Relaxed surfaces of Zn2AlCuSe4 (I-4)

Miller indices refer to the conventional cell with roughly a = 5.6 Å, c = 11.2 Å. A slab's termination, or an adsorbate's site, needn't be the most stable one. Unless it was free, the lattice is the bulk crystal's, which may come from another functional.

A (102) slab (6 Al, 6 Cu, 24 Se and 12 Zn atoms), relaxed in r2SCAN with the first 16 atoms held:
48
Lattice="5.6163 0 0 0 15.8912 0 0 0 24.1308" pbc="T T F"
Se 4.203 13.94 11.043
Cu 0 0.003 11.069
Se 4.254 1.993 11.06
Al 0 3.976 11.069
Se 4.221 5.936 11.102
Zn 0 7.949 11.069
Se 4.171 9.926 11.073
Zn 0 11.921 11.069
Se 1.395 4.01 13.029
Se 1.446 7.953 13.046
Zn 2.808 1.991 13.056
Cu 2.808 5.964 13.056
Al 2.808 9.936 13.056
Se 1.413 11.896 13.088
Zn 2.808 13.909 13.056
Se 1.362 15.886 13.059
Se 4.2 9.937 6.807
Se 4.127 2.016 6.867
Se 4.099 6.036 6.95
Se 4.089 13.909 7.066
Zn 5.244 0.107 7.633
Cu 5.122 4.001 7.597
Zn 5.258 11.9 7.622
Al 5.139 7.983 7.662
Zn 2.938 2.055 8.941
Cu 3.027 9.881 8.908
Zn 2.821 5.895 9.017
Se 1.35 3.959 9.089
Se 1.422 8.008 9.069
Se 1.509 11.86 9.106
Al 2.792 13.915 9.074
Se 1.478 0.015 9.157
Se 4.279 5.939 14.977
Se 4.241 10.047 14.985
Se 4.288 13.871 15.019
Al 0.016 -0.001 15.097
Se 4.215 1.953 15.066
Zn 0.082 3.865 15.115
Zn 5.594 8.017 15.052
Cu 0.249 11.973 15.241
Al 2.419 5.963 16.378
Cu 2.338 1.976 16.495
Zn 2.405 10.057 16.532
Zn 2.382 13.869 16.534
Se 1.233 0.003 17.114
Se 1.357 7.931 17.1
Se 1.399 4.04 17.156
Se 1.32 11.927 17.371

A (110) slab (3 Al, 3 Cu, 12 Se and 6 Zn atoms), relaxed in r2SCAN with the first 8 atoms held:
24
Lattice="6.8819 0 0 -2.2986 6.4867 0 0 0 24.1271" pbc="T T F"
Se 0.015 2.464 11.041
Zn 0 0 11.064
Al 2.292 3.243 11.064
Se 2.266 5.649 11.087
Cu 3.441 0 13.05
Se 3.429 2.411 13.014
Zn -1.149 3.243 13.05
Se -1.134 5.692 13.086
Se 0.002 2.503 6.718
Se 2.27 5.848 6.963
Zn 1.997 3.516 7.582
Al 6.55 0.42 7.73
Cu -0.952 2.964 8.886
Se -1.171 5.583 9.006
Se 3.499 2.46 9.098
Zn 1.109 6.485 9.096
Se 0.032 2.391 14.984
Se 2.316 5.679 14.977
Al 4.583 6.465 15.118
Zn 2.367 3.225 15.241
Cu 5.355 3.433 16.42
Zn 3.117 0.301 16.535
Se -1.233 5.691 17.045
Se 3.395 2.504 17.248

A (103) slab (4 Al, 4 Cu, 16 Se and 8 Zn atoms), relaxed in r2SCAN with the first 12 atoms held:
32
Lattice="5.6163 0 0 -2.8081 10.1272 0 0 0 26.2268" pbc="T T F"
Se 1.413 5.818 11.001
Zn 2.808 7.798 11.364
Se 1.362 9.736 11.755
Zn 0 1.567 12.144
Se 4.203 3.551 12.514
Cu 0 5.462 12.923
Se -1.362 7.415 13.304
Al 0 9.358 13.702
Se 1.413 1.146 14.118
Zn 2.808 3.126 14.481
Se 1.362 5.064 14.872
Zn 2.808 7.022 15.261
Se 1.348 6.67 6.997
Se 4.206 0.444 7.611
Al 2.301 8.457 8.011
Se 4.09 4.261 8.562
Zn -0.334 2.207 8.749
Zn 0.004 6.164 8.888
Se -1.401 8.236 9.425
Cu 0.158 10.115 9.616
Se 1.524 1.914 10.235
Al 2.828 3.949 10.542
Se 1.463 9.083 15.629
Cu 0.261 0.817 16.236
Se 4.267 2.733 16.437
Al 0.023 4.697 16.851
Se -1.281 6.719 17.196
Zn -0.319 9.003 17.182
Zn 2.354 2.433 17.906
Cu 2.677 5.677 18.288
Se 1.263 0.399 18.385
Se 1.097 4.239 18.935
